Relaxed surfaces of SiBe3Ir4 (I4/mmm)

Miller indices refer to the conventional cell with roughly a = 4.0 Å, c = 11.2 Å. A slab's termination, or an adsorbate's site, needn't be the most stable one. Unless it was free, the lattice is the bulk crystal's, which may come from another functional.

A (001) slab (18 Be, 24 Ir and 6 Si atoms), relaxed in r2SCAN with the first 24 atoms held:
48
Lattice="5.6579 0 0 0 5.6579 0 0 0 31.2566" pbc="T T F"
Ir 1.414 1.414 11.48
Ir 4.243 1.414 11.48
Ir 1.414 4.243 11.48
Ir 4.243 4.243 11.48
Be 2.829 0 12.806
Be 0 2.829 12.806
Be 0 0 12.946
Be 2.829 2.829 12.946
Ir 1.414 1.414 14.272
Ir 4.243 1.414 14.272
Ir 1.414 4.243 14.272
Ir 4.243 4.243 14.272
Be 0 0 15.699
Si 2.829 0 15.699
Si 0 2.829 15.699
Be 2.829 2.829 15.699
Ir 1.414 1.414 17.126
Ir 4.243 1.414 17.126
Ir 1.414 4.243 17.126
Ir 4.243 4.243 17.126
Be 0 0 18.451
Be 2.829 2.829 18.451
Be 2.829 0 18.592
Be 0 2.829 18.592
Be 0 0 7.486
Be 2.829 0 7.543
Be 0 2.829 7.544
Ir 1.428 1.428 8.602
Ir 4.23 1.428 8.602
Ir 1.428 4.23 8.602
Ir 4.23 4.23 8.602
Si 0 0 10
Si 2.829 2.829 10.049
Be 2.829 0 10.094
Be 0 2.829 10.095
Ir 1.406 1.423 19.894
Ir 4.252 1.423 19.894
Ir 1.406 4.235 19.894
Ir 4.252 4.235 19.894
Be 2.829 0 21.178
Si 0 0 21.385
Be 0 2.829 21.381
Si 2.829 2.829 21.385
Ir 1.459 1.37 22.709
Ir 4.199 1.37 22.709
Ir 1.459 4.288 22.709
Ir 4.199 4.288 22.709
Be 0 2.829 23.606

A (001) slab (9 Be, 12 Ir and 3 Si atoms), relaxed in r2SCAN with the first 11 atoms held:
24
Lattice="4.0007 0 0 0 4.0007 0 0 0 29.9312" pbc="T T F"
Ir 2 0 11.48
Ir 0 2 11.48
Be 2 2 12.806
Be 0 0 12.946
Ir 2 0 14.272
Ir 0 2 14.272
Be 0 0 15.699
Si 2 2 15.699
Ir 2 0 17.126
Ir 0 2 17.126
Be 0 0 18.451
Be 0 0 7.453
Be 2 2 7.499
Ir 2 0 8.565
Ir 0 2 8.565
Si 0 0 10.076
Be 2 2 10.067
Be 2 2 18.584
Ir 2 0 19.885
Ir 0 2 19.885
Si 0 0 21.358
Be 2 2 21.379
Ir 2 0 22.678
Ir 0 2 22.678

A (100) slab (18 Be, 24 Ir and 6 Si atoms), relaxed in r2SCAN:
48
Lattice="4.0007 0 0 0 11.2911 0 0 0 24.3219" pbc="T T F"
Si 0 0 7.112
Ir 2 1.437 7.163
Ir 2 4.228 7.242
Be 0 5.646 7.219
Ir 2 7.063 7.242
Ir 2 9.854 7.163
Be 0 2.921 7.25
Be 0 8.37 7.25
Be 2 0 9.094
Be 2 2.751 9.122
Be 2 8.541 9.122
Ir 0 1.421 9.159
Ir 0 4.223 9.224
Si 2 5.646 9.178
Ir 0 7.068 9.224
Ir 0 9.87 9.159
Ir 2 1.426 11.132
Ir 2 9.866 11.132
Si 0 0 11.154
Be 0 2.892 11.174
Ir 2 4.217 11.182
Be 0 5.646 11.204
Ir 2 7.074 11.182
Be 0 8.399 11.174
Be 2 0 13.118
Ir 0 1.429 13.14
Be 2 2.753 13.148
Be 2 8.538 13.148
Ir 0 9.862 13.14
Ir 0 4.22 13.19
Si 2 5.646 13.168
Ir 0 7.071 13.19
Si 0 0 15.143
Ir 2 1.422 15.098
Ir 2 9.869 15.098
Be 0 2.895 15.2
Ir 2 4.224 15.163
Be 0 5.646 15.228
Ir 2 7.067 15.163
Be 0 8.396 15.2
Be 2 0 17.103
Ir 0 1.417 17.079
Be 2 2.724 17.072
Be 2 8.567 17.072
Ir 0 9.874 17.079
Ir 0 4.208 17.159
Si 2 5.646 17.209
Ir 0 7.083 17.159

A (114) slab (18 Be, 24 Ir and 6 Si atoms), relaxed in r2SCAN:
48
Lattice="5.6579 0 0 2.829 7.9928 0 0 0 24.4105" pbc="T T F"
Si 5.658 2.002 7.191
Ir 4.255 7.989 7.246
Ir 7.061 7.989 7.246
Be 2.829 2.009 7.298
Ir 1.441 3.978 7.262
Ir 4.217 3.978 7.262
Be 5.658 5.901 7.25
Be 2.829 6.037 7.306
Be 2.829 3.919 9.155
Be 5.658 4.03 9.2
Ir 4.24 5.964 9.22
Ir 7.076 5.964 9.22
Be 2.829 7.974 9.178
Si 5.658 7.98 9.206
Ir 1.406 1.995 9.257
Ir 4.252 1.995 9.257
Be 5.658 1.928 11.173
Ir 1.415 3.966 11.192
Ir 4.243 3.966 11.192
Si 2.829 5.971 11.224
Be 5.658 5.97 11.219
Ir 4.242 7.98 11.212
Ir 7.074 7.98 11.212
Be 2.829 2.028 11.263
Be 5.658 7.915 13.147
Be 5.658 0.022 13.237
Ir 1.413 1.962 13.198
Ir 4.245 1.962 13.198
Be 2.829 3.973 13.191
Si 5.658 3.971 13.187
Ir 4.244 5.977 13.218
Ir 7.072 5.977 13.218
Si 2.829 1.963 15.205
Be 5.658 1.969 15.232
Ir 1.411 3.979 15.19
Ir 4.247 3.979 15.19
Be 2.829 5.913 15.21
Ir 4.235 7.948 15.153
Ir 7.081 7.948 15.153
Be 5.658 6.024 15.256
Be 5.658 3.906 17.105
Ir 4.27 5.965 17.149
Ir 7.046 5.965 17.149
Be 5.658 7.934 17.113
Ir 1.426 1.954 17.165
Ir 4.232 1.954 17.165
Be 2.829 4.042 17.16
Si 2.829 7.941 17.22

A (112) slab (30 Be, 40 Ir and 10 Si atoms), relaxed in r2SCAN:
80
Lattice="5.6579 0 0 0 12.6294 0 0 0 27.0289" pbc="T T F"
Be 0 7.249 7.458
Be 2.829 7.372 7.483
Ir 1.444 5.607 7.922
Ir 4.214 5.607 7.922
Ir 1.474 12.022 7.998
Ir 4.184 12.022 7.998
Si 0 3.729 8.457
Si 0 10.215 8.453
Be 2.829 10.176 8.548
Be 2.829 3.713 8.568
Ir 1.4 8.296 8.97
Ir 4.258 8.296 8.97
Ir 1.407 1.865 9.059
Ir 4.251 1.865 9.059
Be 2.829 6.255 9.688
Be 0 6.369 9.678
Be 0 0.023 9.752
Be 2.829 12.545 9.784
Ir 1.408 4.407 10.409
Ir 4.249 4.407 10.409
Ir 1.41 10.71 10.433
Ir 4.248 10.71 10.433
Be 0 2.499 10.916
Si 2.829 2.494 10.931
Be 0 8.826 10.996
Si 2.829 8.809 10.971
Ir 1.408 0.602 11.627
Ir 4.25 0.602 11.627
Ir 1.408 6.93 11.575
Ir 4.25 6.93 11.575
Be 0 4.957 12.243
Be 2.829 5.103 12.27
Be 0 11.291 12.27
Be 2.829 11.431 12.305
Ir 1.419 3.137 12.882
Ir 4.239 3.137 12.882
Ir 1.418 9.453 12.91
Ir 4.24 9.453 12.91
Si 0 1.245 13.514
Be 2.829 1.245 13.514
Si 0 7.56 13.514
Be 2.829 7.56 13.514
Ir 1.418 5.667 14.118
Ir 4.24 5.667 14.118
Ir 1.419 11.983 14.147
Ir 4.239 11.983 14.147
Be 2.829 3.689 14.724
Be 0 3.828 14.759
Be 2.829 10.017 14.759
Be 0 10.163 14.786
Ir 1.408 1.888 15.402
Ir 4.25 1.888 15.402
Ir 1.408 8.19 15.454
Ir 4.25 8.19 15.454
Be 0 6.294 16.033
Si 2.829 6.311 16.058
Be 0 12.621 16.113
Si 2.829 12.626 16.098
Ir 1.41 4.41 16.596
Ir 4.248 4.41 16.596
Ir 1.408 10.713 16.62
Ir 4.249 10.713 16.62
Be 2.829 2.574 17.245
Be 0 2.467 17.276
Be 2.829 8.864 17.341
Be 0 8.751 17.351
Ir 1.407 0.625 17.97
Ir 4.251 0.625 17.97
Ir 1.4 6.824 18.059
Ir 4.258 6.824 18.059
Be 2.829 4.944 18.481
Be 2.829 11.407 18.461
Si 0 4.905 18.576
Si 0 11.39 18.572
Ir 1.474 3.098 19.031
Ir 4.184 3.098 19.031
Ir 1.444 9.513 19.107
Ir 4.214 9.513 19.107
Be 2.829 7.748 19.546
Be 0 7.871 19.571

A (116) slab (21 Be, 28 Ir and 7 Si atoms), relaxed in r2SCAN:
56
Lattice="5.6579 0 0 0 10.1931 0 0 0 25.1708" pbc="T T F"
Be 0 1.892 7.455
Ir 1.463 3.633 7.58
Ir 4.195 3.633 7.58
Si 0 5.513 7.885
Be 2.829 5.591 8.032
Ir 1.43 7.434 8.341
Ir 4.228 7.434 8.341
Be 0 9.358 8.638
Be 2.829 9.41 8.736
Ir 1.43 1.117 9.012
Ir 4.227 1.117 9.012
Be 0 3.168 9.431
Si 2.829 3.11 9.453
Ir 1.407 5.113 9.931
Ir 4.25 5.113 9.931
Be 2.829 7.005 10.207
Be 0 7.083 10.262
Ir 1.414 8.994 10.613
Ir 4.244 8.994 10.613
Be 2.829 0.748 11.049
Si 0 0.768 10.954
Ir 1.413 2.741 11.418
Ir 4.245 2.741 11.418
Be 0 4.665 11.768
Be 2.829 4.753 11.873
Ir 1.409 6.649 12.21
Ir 4.249 6.649 12.21
Be 0 8.609 12.585
Si 2.829 8.609 12.585
Ir 1.409 0.376 12.961
Ir 4.249 0.376 12.961
Be 2.829 2.273 13.297
Be 0 2.36 13.403
Ir 1.413 4.284 13.753
Ir 4.245 4.284 13.753
Be 2.829 6.277 14.121
Si 0 6.257 14.216
Ir 1.414 8.224 14.558
Ir 4.244 8.224 14.558
Be 0 10.135 14.909
Be 2.829 0.021 14.964
Ir 1.407 1.912 15.24
Ir 4.25 1.912 15.24
Be 0 3.857 15.74
Si 2.829 3.915 15.718
Ir 1.43 5.908 16.159
Ir 4.227 5.908 16.159
Be 2.829 7.808 16.434
Be 0 7.86 16.532
Ir 1.43 9.784 16.83
Ir 4.228 9.784 16.83
Be 2.829 1.434 17.139
Si 0 1.512 17.286
Ir 1.463 3.392 17.591
Ir 4.195 3.392 17.591
Be 0 5.133 17.716

A (110) slab (12 Be, 16 Ir and 4 Si atoms), relaxed in r2SCAN with the first 12 atoms held:
32
Lattice="5.6579 0 0 -2.829 5.6455 0 0 0 25.6358" pbc="T T F"
Ir 1.414 1.427 11.403
Ir 4.243 1.427 11.403
Ir -1.414 4.219 11.403
Ir 1.414 4.219 11.403
Si 0 0 12.818
Be 2.829 0 12.818
Be 2.829 2.752 12.818
Be 0 2.893 12.818
Ir 1.414 1.427 14.232
Ir 4.243 1.427 14.232
Ir -1.414 4.219 14.232
Ir 1.414 4.219 14.232
Si 0 0 7.412
Be 2.829 0 7.557
Ir 1.418 1.482 8.589
Ir 4.24 1.482 8.589
Ir -1.411 4.163 8.589
Ir 1.411 4.163 8.589
Be 0 0 9.916
Si 2.829 0 9.954
Be 0 2.762 10.038
Be 2.829 2.884 10.038
Be 0 0 15.601
Si 2.829 0 15.613
Be 0 2.785 15.754
Be 2.829 2.861 15.754
Ir 1.391 1.349 17.04
Ir 4.267 1.349 17.04
Ir -1.438 4.296 17.04
Ir 1.438 4.296 17.04
Be 2.829 2.779 18.016
Be 0 2.866 18.016

A (211) slab (36 Be, 48 Ir and 12 Si atoms), relaxed in r2SCAN:
96
Lattice="6.3147 0 0 -1.2895 16.1955 0 0 0 24.9228" pbc="T T F"
Be 5.089 2.131 7.47
Ir 4.431 7.049 7.584
Ir 0.648 15.167 7.597
Be 1.2 3.345 7.87
Ir 4.313 0.026 7.954
Ir 0.554 8.137 8.002
Be 3.73 11.387 7.956
Si 3.778 4.814 8.071
Si 0.033 12.887 8.078
Ir 0.649 1.184 8.269
Ir 3.1 9.236 8.315
Ir 3.138 2.502 8.582
Be -0.003 5.982 8.619
Be 2.493 13.98 8.629
Ir -0.632 10.575 8.669
Be 4.951 15.194 8.915
Be 2.462 7.048 8.956
Ir 5.667 3.7 9.056
Ir 1.865 11.743 9.094
Be 2.51 0.183 9.448
Be 4.978 8.299 9.431
Ir 1.858 4.859 9.503
Ir 4.397 12.963 9.488
Si 5.064 1.36 9.799
Si 1.26 9.474 9.819
Ir 4.405 5.997 10.112
Ir 0.6 14.1 10.115
Be 1.311 2.568 10.194
Be 3.869 10.661 10.165
Ir 3.133 15.258 10.534
Be 3.743 3.725 10.627
Ir 0.61 7.165 10.555
Be -0.053 11.837 10.673
Ir 0.637 0.286 10.953
Ir 3.156 8.376 10.974
Be -0.075 4.916 11.13
Be 2.433 12.986 11.069
Ir 3.145 1.482 11.33
Ir -0.661 9.569 11.36
Si 2.504 6.101 11.61
Si 5.017 14.192 11.607
Ir 5.687 2.686 11.746
Ir 1.898 10.779 11.777
Be 1.303 15.437 12.031
Be 5.104 7.327 12.056
Ir 1.869 3.851 12.2
Ir 4.374 11.947 12.195
Be 5.046 0.392 12.453
Be 1.246 8.492 12.47
Ir 4.424 5.033 12.723
Ir 0.629 13.132 12.728
Be 1.189 1.558 12.866
Be 3.7 9.643 12.892
Ir 3.105 14.301 13.145
Ir 0.605 6.198 13.177
Si 3.789 2.783 13.313
Si -0.014 10.888 13.316
Ir 3.147 7.403 13.593
Ir -0.651 15.51 13.563
Be 0.052 3.968 13.793
Ir 3.137 0.508 13.949
Be 2.57 12.094 13.854
Ir -0.659 8.599 13.969
Be 5.056 13.243 14.249
Be 2.55 5.159 14.296
Ir 5.682 1.719 14.368
Ir 1.87 9.822 14.389
Be 4.982 6.317 14.729
Ir 1.887 2.887 14.811
Ir 4.404 10.979 14.808
Be 1.134 14.419 14.758
Si 1.229 7.524 15.124
Si 3.743 15.605 15.104
Ir 4.435 4.026 15.42
Ir 0.606 12.117 15.435
Be 1.315 0.585 15.492
Be 3.783 8.701 15.475
Ir 3.138 13.337 15.829
Ir 0.625 5.185 15.867
Be 3.831 1.836 15.967
Be 0.052 9.886 16.008
Be -0.019 2.902 16.304
Ir 3.154 6.382 16.341
Be 2.51 11.1 16.293
Ir -0.679 14.505 16.254
Ir 1.903 15.844 16.608
Ir 5.644 7.7 16.653
Si 4.97 12.192 16.845
Ir 5.738 0.747 16.921
Si 2.515 4.07 16.851
Ir 1.98 8.858 16.969
Be 1.273 13.693 16.967
Be 5.092 5.54 17.053
Ir 1.861 1.835 17.339
Ir 4.355 9.913 17.326
Be 1.203 6.753 17.453
